Relaxed structures from a DFT study of an adatom of Y on free-standing monolayer 2H-WS2

They can include metastable forms and reference structures, such as a clean host or a free molecule. Learned potentials proposed many of the starting structures, and made any amorphous part.

A slab (S72W36Y, charge -1), relaxed in HSE06:
109
Lattice="18.9535 0 0 -9.4768 16.4142 0 0 0 19" pbc="T T F"
S -0.005 1.816 7.222
S 3.158 1.816 7.192
S 6.321 1.816 7.193
S 9.485 1.817 7.225
S -1.588 4.558 7.222
S 1.576 4.557 7.185
S 4.739 4.556 7.177
S 7.902 4.557 7.186
S 11.065 4.557 7.224
S -3.165 7.279 7.211
S -0.007 7.297 7.192
S 3.156 7.297 7.178
S 6.322 7.297 7.178
S 9.485 7.297 7.193
S 12.642 7.278 7.212
S -4.738 10.025 7.205
S -1.581 10.033 7.2
S 1.575 10.037 7.193
S 4.739 10.035 7.186
S 7.903 10.037 7.193
S 11.06 10.033 7.2
S -6.322 12.769 7.205
S -3.153 12.77 7.205
S 0.013 12.781 7.213
S 3.157 12.776 7.225
S 6.322 12.774 7.224
S 9.466 12.78 7.212
S -7.914 15.504 7.211
S -4.737 15.499 7.2
S -1.56 15.506 7.213
S 12.627 1.828 7.288
S 15.808 1.831 7.278
S 14.214 4.477 7.293
S 1.651 15.544 7.295
S 4.738 15.491 7.286
S 7.826 15.541 7.293
W 4.739 2.735 8.741
W 3.162 5.473 8.735
W 6.315 5.473 8.736
W 1.58 8.207 8.741
W 4.739 8.203 8.736
W 7.898 8.207 8.742
W 0.011 0.01 8.789
W 9.467 0.011 8.792
W 1.591 2.74 8.755
W 7.888 2.74 8.756
W -1.531 2.763 8.804
W 11.01 2.765 8.808
W -3.145 5.475 8.788
W 0.01 5.478 8.755
W 9.468 5.478 8.757
W 12.62 5.476 8.791
W -4.738 8.204 8.769
W -1.583 8.208 8.758
W 11.061 8.209 8.759
W -6.316 10.943 8.76
W -3.158 10.943 8.76
W -0.002 10.946 8.759
W 3.159 10.931 8.757
W 6.32 10.931 8.757
W 9.481 10.945 8.76
W 4.741 13.623 8.807
W -7.899 13.68 8.769
W -4.737 13.678 8.76
W -1.576 13.68 8.77
W 1.585 13.664 8.792
W 7.894 13.662 8.791
W -6.318 16.41 8.758
W -3.157 16.41 8.759
W 12.737 0.057 8.858
W 15.695 0.063 8.852
W 14.222 2.618 8.854
S 0.056 1.829 10.342
S 3.172 1.827 10.307
S 6.306 1.827 10.308
S 9.422 1.831 10.345
S 14.216 4.54 10.339
S -1.547 4.605 10.342
S 1.598 4.57 10.307
S 4.739 4.563 10.293
S 7.879 4.57 10.308
S 11.023 4.606 10.345
S -3.156 7.307 10.333
S 0.01 7.304 10.307
S 3.162 7.293 10.293
S 6.315 7.293 10.294
S 9.468 7.305 10.308
S 12.634 7.308 10.334
S -4.737 10.034 10.319
S -1.58 10.031 10.317
S 1.577 10.018 10.308
S 4.739 10.009 10.309
S 7.902 10.018 10.309
S 11.058 10.031 10.318
S 3.138 12.715 10.345
S 6.342 12.714 10.346
S -6.314 12.765 10.319
S -3.16 12.765 10.319
S -0.009 12.758 10.335
S 9.488 12.758 10.335
S -7.885 15.499 10.333
S -4.738 15.501 10.317
S -1.591 15.498 10.335
S 1.596 15.511 10.343
S 7.881 15.513 10.339
S 12.418 1.95 10.592
S 16.004 1.945 10.572
S 4.738 15.253 10.586
Y 14.212 0.91 11.823

A slab (S72W36Y, charge -2, net moment 1 μB), relaxed in r2SCAN+rVV10:
109
Lattice="19.0199 0 0 -9.5099 16.4717 0 0 0 19" pbc="T T F"
S -0.009 1.82 7.138
S 3.167 1.82 7.107
S 6.343 1.82 7.107
S 9.519 1.82 7.138
S -1.597 4.571 7.138
S 1.579 4.571 7.098
S 4.755 4.569 7.087
S 7.93 4.571 7.098
S 11.107 4.572 7.137
S -3.179 7.303 7.129
S -0.009 7.321 7.106
S 3.165 7.322 7.087
S 6.344 7.322 7.087
S 9.519 7.321 7.106
S 12.689 7.303 7.129
S -4.755 10.059 7.122
S -1.589 10.067 7.117
S 1.578 10.071 7.106
S 4.755 10.07 7.097
S 7.932 10.071 7.106
S 11.1 10.067 7.117
S -6.345 12.813 7.123
S -3.164 12.814 7.123
S 0.011 12.826 7.129
S 3.167 12.821 7.137
S 6.344 12.822 7.136
S 9.5 12.826 7.129
S -7.944 15.556 7.129
S -4.755 15.55 7.117
S -1.566 15.557 7.13
S 12.671 1.835 7.196
S 15.861 1.835 7.194
S 14.264 4.483 7.224
S 4.755 15.546 7.197
S 1.665 15.601 7.225
S 7.846 15.601 7.225
W 3.176 5.493 8.65
W 6.333 5.493 8.649
W 4.755 8.227 8.649
W 0.015 0.01 8.714
W 9.496 0.011 8.715
W 1.593 2.746 8.673
W 4.755 2.745 8.658
W 7.917 2.746 8.673
W -1.541 2.771 8.719
W 11.051 2.772 8.718
W -3.153 5.497 8.714
W 0.005 5.496 8.673
W 9.504 5.496 8.673
W 12.662 5.497 8.714
W -1.59 8.235 8.679
W 1.586 8.234 8.657
W 7.924 8.234 8.657
W 11.1 8.236 8.679
W 14.265 8.232 8.692
W -6.337 10.982 8.682
W -3.173 10.982 8.682
W -0.003 10.984 8.679
W 3.167 10.971 8.672
W 6.343 10.972 8.672
W 9.513 10.984 8.679
W -4.755 13.721 8.682
W -1.582 13.727 8.693
W 1.589 13.705 8.715
W 4.756 13.672 8.716
W 7.922 13.705 8.714
W 11.093 13.727 8.693
W -6.342 16.466 8.679
W -3.168 16.466 8.679
W 12.796 0.068 8.797
W 15.734 0.069 8.796
W 14.267 2.609 8.796
S 3.182 1.834 10.231
S 6.327 1.834 10.23
S 1.604 4.585 10.228
S 4.755 4.578 10.213
S 7.906 4.585 10.227
S 0.01 7.328 10.23
S 3.173 7.318 10.213
S 6.336 7.318 10.212
S 9.499 7.328 10.23
S 4.755 10.043 10.227
S -4.755 10.067 10.247
S -1.586 10.065 10.241
S 1.583 10.051 10.23
S 7.927 10.052 10.23
S 11.096 10.065 10.241
S -6.338 12.809 10.247
S -3.172 12.809 10.247
S -4.755 15.555 10.242
S 0.05 1.836 10.269
S 9.461 1.837 10.269
S -1.554 4.615 10.269
S 11.063 4.614 10.269
S 14.264 4.556 10.274
S -3.166 7.334 10.262
S 12.676 7.334 10.262
S -0.01 12.799 10.262
S 3.153 12.762 10.268
S 6.358 12.762 10.268
S 9.521 12.799 10.262
S -7.911 15.551 10.262
S -1.599 15.551 10.263
S 1.601 15.564 10.275
S 7.909 15.565 10.274
S 12.495 1.937 10.489
S 16.036 1.937 10.488
S 4.756 15.337 10.489
Y 14.267 0.908 11.913

A slab (S72W36Y, charge -2, net moment 3 μB), relaxed in r2SCAN+rVV10:
109
Lattice="19.0199 0 0 -9.5099 16.4717 0 0 0 19" pbc="T T F"
S -0.006 1.82 7.126
S 3.169 1.821 7.093
S 6.346 1.823 7.095
S 9.522 1.822 7.126
S -1.596 4.574 7.127
S 1.58 4.572 7.087
S 4.755 4.572 7.078
S 7.931 4.572 7.09
S 11.104 4.578 7.128
S -3.18 7.297 7.124
S -0.007 7.323 7.094
S 3.167 7.323 7.079
S 6.345 7.323 7.079
S 9.518 7.324 7.099
S 12.687 7.304 7.119
S -4.755 10.058 7.114
S -1.589 10.064 7.107
S 1.583 10.074 7.097
S 4.755 10.073 7.092
S 7.932 10.071 7.1
S 11.099 10.067 7.11
S -6.346 12.813 7.114
S -3.164 12.813 7.11
S 0.012 12.825 7.123
S 3.169 12.826 7.128
S 6.347 12.819 7.13
S 9.501 12.823 7.12
S -7.948 15.558 7.123
S -4.757 15.552 7.106
S -1.566 15.558 7.123
S 12.69 1.822 7.225
S 15.87 1.839 7.173
S 14.255 4.487 7.215
S 1.636 15.585 7.196
S 4.755 15.571 7.229
S 7.85 15.588 7.213
W 4.755 2.745 8.645
W 3.174 5.492 8.638
W 6.335 5.495 8.64
W 1.585 8.235 8.646
W 4.757 8.229 8.64
W 7.923 8.234 8.649
W 0.005 0.009 8.705
W 3.167 0 8.665
W 6.34 -0.001 8.665
W 9.504 0.009 8.708
W 1.599 2.746 8.659
W 7.921 2.745 8.661
W -1.546 2.766 8.703
W 11.049 2.78 8.702
W -3.159 5.487 8.705
W 0.009 5.501 8.66
W 9.502 5.498 8.664
W 12.655 5.504 8.706
W -1.586 8.231 8.666
W 11.102 8.234 8.67
W 14.262 8.23 8.682
W -6.338 10.981 8.671
W -3.171 10.984 8.669
W -0.001 10.98 8.666
W 3.168 10.978 8.663
W 6.343 10.971 8.665
W 9.514 10.986 8.67
W -4.752 13.722 8.668
W -1.585 13.725 8.68
W 1.589 13.715 8.709
W 4.762 13.67 8.704
W 7.928 13.698 8.707
W 11.091 13.724 8.681
W 12.701 0.017 8.805
W 15.789 0.098 8.794
W 14.317 2.629 8.793
S 3.184 1.835 10.217
S 6.33 1.836 10.216
S 1.604 4.585 10.212
S 4.754 4.579 10.199
S 7.905 4.584 10.214
S -3.165 7.33 10.245
S 0.012 7.329 10.218
S 3.173 7.317 10.2
S 6.336 7.318 10.203
S 9.498 7.33 10.22
S 4.754 10.044 10.216
S -4.754 10.068 10.232
S -1.586 10.061 10.226
S 1.585 10.053 10.217
S 7.928 10.05 10.22
S 11.097 10.065 10.23
S -6.336 12.809 10.232
S -3.173 12.809 10.233
S -0.014 12.796 10.246
S -7.911 15.555 10.244
S -4.757 15.557 10.225
S -1.604 15.552 10.244
S 0.053 1.841 10.252
S 9.465 1.843 10.257
S -1.549 4.613 10.252
S 11.058 4.615 10.258
S 14.261 4.567 10.27
S 12.676 7.338 10.254
S 3.159 12.766 10.259
S 6.357 12.761 10.259
S 9.525 12.797 10.254
S 1.555 15.539 10.296
S 7.923 15.554 10.274
S 12.509 1.9 10.436
S 4.736 15.38 10.431
S 16.042 1.935 10.453
Y 14.286 0.932 11.922

A slab (S72W36Y, charge -2, net moment 5 μB), relaxed in r2SCAN+rVV10:
109
Lattice="19.0199 0 0 -9.5099 16.4717 0 0 0 19" pbc="T T F"
S -0.001 1.828 7.008
S 3.174 1.832 6.969
S 6.338 1.831 6.98
S 9.51 1.83 6.973
S 12.681 1.831 6.981
S 15.845 1.832 6.97
S -1.587 4.578 6.982
S 1.585 4.578 6.981
S 4.755 4.572 6.981
S 7.924 4.575 6.976
S 11.095 4.575 6.977
S 14.264 4.572 6.981
S -3.17 7.321 6.979
S 0 7.317 6.979
S 3.169 7.321 6.979
S 6.34 7.32 6.974
S 9.509 7.32 6.977
S 12.679 7.32 6.974
S -4.754 10.064 6.979
S -1.585 10.065 6.978
S 1.584 10.065 6.978
S 4.753 10.065 6.979
S 7.927 10.066 6.981
S 11.092 10.066 6.981
S -6.338 12.808 6.98
S -3.173 12.811 6.978
S 0 12.81 6.977
S 3.172 12.811 6.978
S 6.337 12.808 6.981
S 9.509 12.805 6.969
S -7.927 15.556 7.007
S -4.752 15.555 6.98
S -1.585 15.555 6.977
S 1.584 15.555 6.978
S 4.751 15.555 6.98
S 7.925 15.556 7.007
W 3.188 0.021 8.541
W 6.343 -0.001 8.537
W 9.509 0.004 8.534
W 12.676 -0.001 8.537
W 15.832 0.021 8.542
W 1.613 2.748 8.542
W 4.748 2.74 8.541
W 7.93 2.743 8.535
W 11.089 2.743 8.535
W 14.272 2.74 8.541
W 17.406 2.748 8.542
W -3.172 5.493 8.538
W 0 5.492 8.541
W 3.171 5.493 8.538
W 6.342 5.494 8.535
W 9.509 5.49 8.534
W 12.677 5.494 8.536
W -1.581 8.234 8.537
W 1.58 8.234 8.537
W 4.759 8.232 8.536
W 7.921 8.23 8.535
W 11.098 8.23 8.535
W 14.26 8.232 8.536
W -6.339 10.978 8.537
W -3.169 10.984 8.537
W -0.001 10.98 8.536
W 3.168 10.984 8.536
W 6.338 10.978 8.537
W 9.509 10.988 8.541
W -4.753 13.724 8.54
W -1.588 13.722 8.536
W 1.587 13.722 8.536
W 4.752 13.724 8.54
W 7.935 13.699 8.542
W 11.084 13.698 8.542
W -0.001 -0.001 8.561
S 3.174 1.831 10.117
S 6.344 1.831 10.094
S 9.509 1.829 10.095
S 12.675 1.831 10.095
S 15.845 1.831 10.117
S 0 1.856 10.123
S -1.592 4.583 10.101
S 1.591 4.583 10.101
S 4.758 4.577 10.095
S 7.926 4.575 10.093
S 11.093 4.575 10.093
S 14.261 4.577 10.095
S -3.171 7.323 10.095
S 0 7.321 10.098
S 3.171 7.323 10.094
S 6.34 7.319 10.096
S 9.509 7.319 10.093
S 12.679 7.319 10.096
S -4.753 10.063 10.094
S -1.585 10.066 10.095
S 1.584 10.066 10.095
S 4.752 10.063 10.094
S 7.924 10.061 10.095
S 11.095 10.061 10.095
S -6.336 12.801 10.1
S -3.169 12.81 10.097
S -0.001 12.81 10.094
S 3.168 12.81 10.097
S 6.335 12.801 10.1
S 9.51 12.805 10.117
S -7.902 15.542 10.123
S 7.901 15.542 10.123
S -4.744 15.557 10.1
S -1.582 15.555 10.093
S 1.581 15.555 10.093
S 4.743 15.557 10.1
Y 0 -0.001 12.031

A slab (S72W36Y, net moment 1 μB), relaxed in r2SCAN+rVV10:
109
Lattice="19.0199 0 0 -9.5099 16.4717 0 0 0 19" pbc="T T F"
S -7.935 15.556 6.26
S 3.179 1.826 6.377
S 15.834 1.843 6.443
S -0.021 1.874 6.351
S -1.597 4.586 6.449
S 1.588 4.597 6.427
S -4.757 10.057 6.449
S -6.321 12.779 6.356
S -3.15 12.804 6.421
S 6.337 12.81 6.436
S 9.51 12.799 6.382
S -4.751 15.57 6.37
S -1.588 15.567 6.45
S 7.898 15.561 6.37
S 6.339 1.835 6.453
S 9.505 1.836 6.474
S 12.671 1.837 6.472
S 4.76 4.57 6.456
S 7.923 4.576 6.478
S 11.089 4.578 6.482
S 14.256 4.582 6.471
S -3.174 7.323 6.466
S 0 7.328 6.455
S 3.177 7.327 6.46
S 6.344 7.319 6.475
S 9.508 7.319 6.478
S 12.676 7.319 6.473
S -1.58 10.064 6.453
S 1.591 10.07 6.46
S 4.761 10.067 6.462
S 7.933 10.063 6.458
S 11.093 10.056 6.45
S 0.008 12.816 6.454
S 3.172 12.817 6.459
S 1.581 15.565 6.468
S 4.748 15.569 6.451
W 0.047 0.028 7.837
W 1.579 2.724 7.941
W -4.773 13.735 7.939
W -7.864 13.778 7.852
W -6.415 16.416 7.877
W 9.498 0.001 8.029
W 12.682 0.004 8.029
W 15.864 0.013 7.99
W -1.578 2.737 7.99
W 4.733 2.72 7.999
W 7.913 2.742 8.033
W 11.089 2.747 8.041
W 14.265 2.749 8.028
W -3.169 5.492 8.027
W 0 5.487 8.005
W 3.169 5.484 8.01
W 6.332 5.484 8.035
W 9.505 5.492 8.045
W 12.677 5.494 8.041
W -4.757 8.243 8.028
W -1.584 8.239 8.021
W 1.587 8.237 8.02
W 4.758 8.239 8.029
W 7.927 8.243 8.036
W 11.095 8.242 8.033
W -6.345 11 7.994
W -3.173 10.987 8.003
W 0.001 10.986 8.017
W 3.176 10.987 8.022
W 6.352 10.992 8.015
W 9.527 10.999 7.999
W -1.591 13.732 8.004
W 1.587 13.731 8.023
W 4.767 13.736 8.01
W 7.953 13.749 7.951
W -3.202 16.468 7.995
S 3.094 1.723 9.507
S 0.057 1.76 9.511
S 1.584 4.536 9.544
S -3.201 12.833 9.542
S -6.364 12.904 9.516
S 9.586 12.913 9.503
S -4.873 15.541 9.507
S 8.031 15.58 9.497
S 6.306 1.811 9.574
S 9.496 1.825 9.598
S 12.684 1.83 9.596
S 15.87 1.827 9.567
S 4.731 4.544 9.578
S -1.571 4.557 9.571
S 7.912 4.569 9.601
S 11.092 4.577 9.606
S 14.271 4.576 9.596
S -3.167 7.326 9.588
S 0.003 7.313 9.578
S 3.168 7.312 9.582
S 6.337 7.321 9.595
S 9.51 7.331 9.602
S 12.682 7.332 9.598
S -4.764 10.095 9.571
S -1.591 10.077 9.576
S 1.586 10.07 9.582
S 4.766 10.078 9.584
S 7.943 10.097 9.58
S 11.102 10.095 9.574
S -0.01 12.818 9.577
S 3.183 12.821 9.581
S 6.382 12.841 9.55
S -1.623 15.555 9.572
S 1.581 15.558 9.589
S 4.783 15.564 9.572
Y -8.227 15.435 10.625
S -7.351 15.859 12.74

A slab (S72W36Y, net moment 1 μB), relaxed in HSE06:
109
Lattice="18.9535 0 0 -9.4768 16.4142 0 0 0 19" pbc="T T F"
S -7.905 15.499 6.217
S 3.171 1.809 6.327
S -0.019 1.863 6.297
S -6.3 12.733 6.303
S 9.481 12.752 6.33
S -4.738 15.516 6.322
S 7.875 15.505 6.318
S 6.318 1.824 6.395
S 9.473 1.826 6.413
S 12.629 1.827 6.41
S 15.781 1.833 6.383
S 4.745 4.549 6.396
S -1.588 4.566 6.387
S 1.585 4.576 6.367
S 7.898 4.556 6.416
S 11.052 4.558 6.419
S 14.209 4.563 6.408
S -3.161 7.294 6.402
S 0.003 7.299 6.392
S 3.169 7.297 6.397
S 6.325 7.289 6.412
S 9.477 7.29 6.416
S 12.634 7.29 6.41
S -4.738 10.019 6.388
S -1.572 10.026 6.39
S 1.588 10.032 6.397
S 4.747 10.029 6.401
S 7.909 10.025 6.398
S 11.057 10.018 6.391
S -3.138 12.757 6.362
S 0.01 12.769 6.392
S 3.164 12.769 6.397
S 6.319 12.763 6.377
S -1.582 15.51 6.391
S 1.578 15.508 6.406
S 4.735 15.511 6.391
W 0.047 0.028 7.784
W -7.834 13.724 7.8
W -6.392 16.356 7.83
W 15.809 0.01 7.928
W -1.572 2.726 7.926
W 1.576 2.713 7.882
W 4.72 2.708 7.939
W 0.003 5.465 7.939
W 3.16 5.462 7.944
W -3.159 10.945 7.937
W 6.332 10.95 7.95
W -6.32 10.956 7.931
W 9.496 10.955 7.937
W -4.753 13.682 7.88
W -1.583 13.68 7.939
W 4.752 13.685 7.946
W 7.928 13.696 7.892
W -3.187 16.408 7.936
W 12.64 0.001 7.963
W 7.888 2.729 7.969
W 11.053 2.734 7.975
W 14.217 2.737 7.961
W -3.156 5.469 7.96
W 6.313 5.461 7.969
W 9.474 5.469 7.978
W 12.635 5.471 7.973
W -4.738 8.21 7.961
W -1.576 8.207 7.953
W 1.584 8.205 7.952
W 4.744 8.206 7.962
W 7.902 8.211 7.969
W 11.059 8.209 7.967
W 0.004 10.944 7.95
W 3.168 10.945 7.956
W 1.584 13.68 7.957
W -0.009 16.412 7.964
S 3.088 1.724 9.445
S 0.054 1.76 9.447
S 9.551 12.857 9.439
S -4.845 15.481 9.446
S 7.998 15.522 9.433
S 6.289 1.803 9.509
S 9.466 1.816 9.528
S 12.642 1.82 9.525
S 15.814 1.82 9.499
S -1.564 4.541 9.5
S 1.58 4.521 9.476
S 4.718 4.528 9.509
S 7.887 4.551 9.531
S 11.056 4.558 9.534
S 14.223 4.558 9.524
S -3.153 7.297 9.516
S 0.005 7.285 9.506
S 3.159 7.284 9.51
S 6.317 7.293 9.524
S 9.479 7.301 9.53
S 12.641 7.302 9.526
S -1.582 10.037 9.504
S 1.583 10.031 9.51
S 4.751 10.039 9.513
S -4.743 10.053 9.501
S 7.916 10.055 9.511
S 11.066 10.052 9.505
S -6.334 12.847 9.452
S -3.185 12.783 9.473
S -0.006 12.769 9.506
S 3.174 12.772 9.51
S 6.36 12.791 9.483
S -1.611 15.496 9.504
S 1.578 15.5 9.519
S 4.766 15.506 9.504
Y -8.233 15.364 10.649
S -7.471 15.802 12.783

A slab (S72W36Y, net moment 1 μB), relaxed in HSE06:
109
Lattice="18.9535 0 0 -9.4768 16.4142 0 0 0 19" pbc="T T F"
S -0.006 1.816 7.212
S 3.156 1.817 7.174
S 6.318 1.817 7.172
S 9.478 1.815 7.205
S -1.585 4.562 7.214
S 1.576 4.559 7.172
S 4.738 4.559 7.16
S 7.9 4.559 7.168
S 11.063 4.564 7.208
S -3.164 7.272 7.206
S -0.006 7.299 7.182
S 3.156 7.3 7.165
S 6.32 7.301 7.163
S 9.483 7.3 7.179
S 12.644 7.273 7.203
S -4.738 10.02 7.195
S -1.582 10.028 7.19
S 1.576 10.039 7.183
S 4.738 10.041 7.178
S 7.901 10.04 7.182
S 11.059 10.029 7.188
S -6.323 12.765 7.192
S -3.154 12.765 7.192
S 0.011 12.777 7.204
S 3.159 12.78 7.218
S 6.318 12.782 7.219
S 9.466 12.778 7.205
S -7.915 15.504 7.202
S -4.739 15.496 7.183
S -1.562 15.502 7.199
S 12.619 1.826 7.278
S 15.802 1.82 7.297
S 14.219 4.474 7.287
S 1.633 15.529 7.275
S 4.742 15.53 7.327
S 7.848 15.53 7.279
W 3.162 -0.002 8.742
W 6.316 -0.002 8.741
W 1.594 2.741 8.741
W 4.738 2.737 8.723
W 7.882 2.741 8.738
W 0.015 5.481 8.746
W 3.163 5.474 8.721
W 6.314 5.474 8.719
W 9.463 5.481 8.741
W 1.581 8.209 8.732
W 4.739 8.206 8.724
W 7.896 8.209 8.729
W 11.059 8.205 8.748
W -6.317 10.94 8.748
W -3.159 10.94 8.749
W -0.003 10.942 8.75
W 3.157 10.934 8.749
W 6.32 10.935 8.748
W 9.481 10.941 8.749
W -4.738 13.676 8.745
W 0.009 0.003 8.787
W 9.468 0.004 8.78
W 14.2 2.62 8.848
W -1.53 2.767 8.794
W 11.004 2.765 8.784
W -3.141 5.47 8.785
W 12.622 5.469 8.78
W -1.582 8.206 8.751
W 14.216 8.199 8.761
W 4.737 13.631 8.798
W -7.896 13.677 8.758
W -1.58 13.677 8.757
W 1.579 13.665 8.786
W 7.899 13.667 8.789
W 15.787 0.044 8.882
W 12.65 0.06 8.869
S 0.061 1.835 10.333
S 3.175 1.828 10.292
S 6.303 1.828 10.291
S 9.416 1.834 10.327
S 14.214 4.538 10.338
S -1.538 4.606 10.337
S 1.603 4.57 10.295
S 4.739 4.563 10.278
S 7.876 4.569 10.291
S 11.016 4.604 10.33
S -3.155 7.305 10.327
S 0.013 7.306 10.3
S 3.164 7.293 10.282
S 6.314 7.293 10.281
S 9.464 7.304 10.296
S 12.631 7.302 10.323
S -4.738 10.031 10.309
S -1.581 10.029 10.308
S 1.577 10.018 10.3
S 4.739 10.01 10.298
S 7.901 10.018 10.299
S 11.058 10.027 10.306
S 3.14 12.718 10.339
S 6.336 12.718 10.339
S -6.312 12.762 10.308
S -3.164 12.763 10.307
S -0.016 12.753 10.325
S 9.494 12.75 10.325
S -7.874 15.498 10.321
S -4.737 15.502 10.3
S -1.599 15.5 10.318
S 1.554 15.494 10.357
S 7.931 15.487 10.367
S 12.412 1.914 10.52
S 16.032 1.905 10.546
S 4.743 15.316 10.527
Y 14.213 0.974 11.84

A slab (S72W36Y, charge -1, net moment 4 μB), relaxed in HSE06:
109
Lattice="18.9535 0 0 -9.4768 16.4142 0 0 0 19" pbc="T T F"
S 0 1.815 7.015
S 3.164 1.827 6.973
S 6.317 1.825 6.983
S 9.477 1.825 6.979
S 12.637 1.825 6.983
S 15.79 1.827 6.973
S -1.581 4.558 6.986
S 1.582 4.558 6.986
S 4.739 4.558 6.983
S 7.897 4.559 6.979
S 11.057 4.559 6.979
S 14.215 4.558 6.983
S -3.158 7.296 6.98
S 0 7.291 6.984
S 3.158 7.295 6.98
S 6.319 7.294 6.979
S 9.477 7.295 6.979
S 12.635 7.294 6.979
S -4.737 10.031 6.98
S -1.579 10.031 6.98
S 1.58 10.031 6.98
S 4.738 10.031 6.98
S 7.899 10.031 6.983
S 11.055 10.031 6.983
S -6.32 12.765 6.986
S -3.161 12.768 6.984
S 0 12.767 6.98
S 3.162 12.768 6.984
S 6.32 12.766 6.986
S 9.477 12.76 6.973
S -7.905 15.507 7.014
S -4.738 15.505 6.986
S -1.579 15.501 6.98
S 1.58 15.501 6.98
S 4.739 15.505 6.986
S 7.906 15.507 7.015
W 3.17 0.026 8.542
W 6.323 0 8.537
W 9.477 0.001 8.535
W 12.631 0 8.537
W 15.785 0.026 8.542
W 1.607 2.731 8.542
W 4.735 2.733 8.542
W 7.9 2.737 8.536
W 11.054 2.737 8.536
W 14.219 2.734 8.542
W 17.347 2.731 8.542
W -3.162 5.475 8.537
W 0 5.468 8.541
W 3.162 5.475 8.537
W 6.321 5.472 8.536
W 9.477 5.471 8.535
W 12.633 5.472 8.536
W -4.739 8.206 8.535
W -1.578 8.208 8.537
W 1.579 8.208 8.537
W 4.74 8.206 8.535
W 7.898 8.204 8.536
W 11.056 8.204 8.536
W -6.316 10.938 8.537
W -3.157 10.943 8.537
W 0 10.943 8.537
W 3.158 10.943 8.537
W 6.316 10.938 8.537
W 9.477 10.946 8.542
W -4.74 13.68 8.54
W -1.579 13.677 8.537
W 1.579 13.677 8.537
W 4.741 13.68 8.541
W 7.915 13.657 8.542
W 11.039 13.657 8.542
W 0.001 0 8.581
S 3.163 1.825 10.118
S 6.323 1.824 10.093
S 9.477 1.825 10.092
S 12.631 1.824 10.093
S 15.791 1.825 10.118
S -0.001 1.852 10.144
S -1.589 4.564 10.095
S 1.589 4.564 10.095
S 4.742 4.564 10.093
S 7.899 4.56 10.092
S 11.056 4.56 10.092
S 14.212 4.564 10.093
S -3.159 7.298 10.092
S 0 7.296 10.092
S 3.16 7.297 10.092
S 6.319 7.294 10.091
S 9.477 7.294 10.092
S 12.635 7.294 10.091
S -4.736 10.029 10.092
S -1.579 10.031 10.093
S 1.58 10.031 10.093
S 4.737 10.029 10.092
S 7.895 10.026 10.093
S 11.059 10.026 10.093
S -6.318 12.756 10.095
S -3.158 12.766 10.092
S 0 12.766 10.093
S 3.158 12.766 10.092
S 6.319 12.756 10.095
S 9.477 12.762 10.117
S -7.872 15.488 10.143
S -4.73 15.508 10.095
S -1.577 15.501 10.092
S 1.578 15.501 10.092
S 4.73 15.508 10.095
S 7.873 15.488 10.142
Y 0 0 12.027

A slab (S72W36Y, charge +2, net moment 1 μB), relaxed in rev-vdW-DF2:
109
Lattice="19.0394 0 0 -9.5197 16.4886 0 0 0 19" pbc="T T F"
S 0.003 1.826 7.015
S 3.177 1.829 7.004
S 6.349 1.832 6.996
S 9.521 1.833 6.999
S 12.692 1.828 7.012
S 15.862 1.825 7.021
S -1.587 4.572 7.003
S 1.589 4.578 6.996
S 4.764 4.579 6.995
S 7.935 4.579 6.997
S 11.105 4.579 7
S 14.277 4.577 7.003
S -3.176 7.327 6.997
S 0.002 7.328 6.994
S 3.177 7.328 6.997
S 6.353 7.328 7.006
S 9.518 7.329 7.009
S 12.689 7.329 7.002
S -4.767 10.081 7.005
S -1.587 10.079 6.996
S 1.594 10.081 7.002
S 4.769 10.077 7.015
S 7.935 10.073 7.021
S 11.1 10.078 7.019
S -6.351 12.829 7.017
S -3.175 12.828 7
S 0.002 12.829 7.001
S 3.178 12.834 7.02
S -7.927 15.575 7.015
S -4.76 15.576 7.006
S -1.585 15.576 6.999
S 1.59 15.577 7.011
S 4.761 15.574 7.031
S 6.349 12.827 7.057
S 9.511 12.829 7.057
S 7.932 15.568 7.057
W 0.029 0.002 8.603
W 3.182 0.004 8.593
W 6.35 0.004 8.577
W 9.517 0.004 8.58
W 12.685 0.005 8.6
W 15.851 0.013 8.617
W -1.587 2.746 8.59
W 4.766 2.749 8.575
W 7.934 2.748 8.574
W 11.102 2.75 8.581
W 1.595 2.753 8.58
W 14.274 2.752 8.589
W -3.174 5.497 8.576
W 0.003 5.496 8.573
W 3.177 5.494 8.572
W 6.349 5.492 8.576
W 9.519 5.492 8.579
W 12.691 5.496 8.578
W -4.76 8.244 8.576
W -1.586 8.245 8.57
W 1.589 8.243 8.572
W 4.76 8.235 8.582
W 7.934 8.235 8.595
W 11.107 8.238 8.586
W -6.349 10.994 8.591
W -3.172 10.995 8.575
W 0 10.994 8.575
W 3.175 10.994 8.589
W 6.354 10.966 8.607
W 9.514 10.972 8.61
W -4.753 13.745 8.583
W -1.587 13.744 8.576
W 1.58 13.745 8.588
W 7.932 13.741 8.632
W -7.919 13.763 8.605
W 4.74 13.751 8.616
S -3.17 7.33 10.15
S 0 7.329 10.147
S -1.586 10.075 10.149
S 3.185 1.844 10.159
S 6.35 1.835 10.153
S 9.515 1.835 10.156
S 12.682 1.845 10.167
S 0.016 1.854 10.164
S 15.858 1.86 10.176
S -1.584 4.589 10.154
S 1.591 4.588 10.151
S 4.761 4.579 10.151
S 7.933 4.576 10.154
S 11.105 4.581 10.156
S 14.278 4.59 10.157
S 3.168 7.321 10.151
S 6.342 7.312 10.16
S 9.525 7.313 10.163
S 12.699 7.324 10.156
S -4.753 10.074 10.155
S 1.581 10.071 10.153
S 4.746 10.052 10.166
S 7.936 10.052 10.188
S 11.12 10.058 10.172
S -6.324 12.827 10.167
S -3.166 12.824 10.154
S -0.01 12.822 10.155
S 3.143 12.819 10.174
S 6.297 12.789 10.189
S 9.556 12.808 10.206
S -7.911 15.584 10.186
S -4.744 15.577 10.16
S -1.588 15.575 10.154
S 1.57 15.577 10.166
S 4.74 15.586 10.191
S 7.943 15.627 10.196
Y 7.942 13.736 12.006
